Relaxed surfaces of Ba2Zr5O9 (P4/mmm)

Miller indices refer to the conventional cell with roughly a = 4.3 Å, c = 12.9 Å. A slab's termination, or an adsorbate's site, needn't be the most stable one. Unless it was free, the lattice is the bulk crystal's, which may come from another functional.

A (212) slab (12 Ba, 54 O and 30 Zr atoms), relaxed in r2SCAN with the first 39 atoms held:
96
Lattice="9.5176 0 0 1.9035 13.6001 0 0 0 27.2634" pbc="T T F"
O 7.614 6.979 11.538
Zr 2.855 6.92 11.555
O 4.759 2.664 11.804
O 5.711 9.464 11.804
Zr 10.469 9.464 11.804
O 2.855 4.932 12.135
O 3.807 11.95 12.071
Zr 8.566 12.009 12.054
Ba 9.518 0.625 12.399
O 10.469 7.245 12.451
Zr 2.855 2.931 12.718
O 7.614 2.931 12.718
Zr 3.807 9.731 12.718
Ba 5.711 5.237 13.037
O 6.662 12.216 12.985
O 2.855 0.93 13.301
O 3.807 7.511 13.365
Zr 8.566 7.453 13.382
O 0.952 3.197 13.632
O 1.904 9.997 13.632
Zr 6.662 9.997 13.632
Zr 4.759 12.542 13.881
O 9.518 12.483 13.898
O 8.566 5.465 13.962
Ba 5.711 1.158 14.226
O 6.662 7.778 14.279
O 3.807 3.464 14.545
Zr 8.566 3.464 14.545
Zr 9.518 10.264 14.545
O 2.855 12.749 14.812
Ba 1.904 5.77 14.864
O 8.566 1.462 15.129
Zr 4.759 7.985 15.21
O 9.518 8.044 15.193
O 6.662 3.73 15.459
Zr 2.855 10.53 15.459
O 7.614 10.53 15.459
O 5.711 13.016 15.726
Zr 10.469 13.075 15.709
O 1.43 3.516 8.057
Zr 8.332 8.036 8.193
O 3.654 8.327 8.24
Zr 0.77 5.498 8.253
Ba 9.163 11.754 8.482
O 1.851 10.66 8.585
Zr 1.761 8.615 8.678
O 8.485 5.909 8.875
O 5.364 1.776 9.312
Zr 0.835 1.977 9.257
O 1.13 -0.001 9.528
Ba 3.939 3.996 9.51
O 4.656 10.97 9.47
O 1.865 6.261 9.645
Zr 4.83 8.995 9.663
O 9.463 8.869 9.838
Zr 6.673 6.404 9.898
O 8.622 2.278 10.014
Zr 2.856 11.592 10.12
O 7.63 11.377 10.328
O 6.468 4.405 10.38
O 4.689 6.772 10.464
Ba 5.838 13.41 10.538
Zr 6.562 2.31 10.777
O 1.918 2.487 10.803
Zr 7.609 9.264 10.834
O 10.458 11.69 11.045
Ba 9.37 4.675 11.468
O 6.704 0.423 11.598
O 4.591 6.011 15.717
Ba 1.94 1.812 15.869
O 2.902 8.385 16.119
O 9.664 3.916 16.289
Zr 4.748 4.018 16.441
Zr 5.77 10.568 16.6
O 5.01 1.912 16.852
Ba 7.561 6.579 16.929
O 8.655 13.172 16.886
O 5.643 8.56 17.046
Zr 10.553 8.478 17.142
O 2.835 4.132 17.241
Zr 8.566 11.025 17.348
O 3.954 11.158 17.315
Zr 4.689 0 17.389
O 1.33 6.494 17.601
O 2.153 13.526 17.596
O 8.758 9.1 17.843
Zr 0.874 4.493 18.045
O 5.639 4.839 18.003
Ba 7.445 2.807 18.076
Ba 3.938 6.869 18.329
Zr 2.311 11.273 18.351
O 3.161 0.428 18.628
O 8.621 4.959 18.643
O 2.055 9.356 18.713
Zr 1.278 0.713 19.04
O 0.701 2.581 18.963
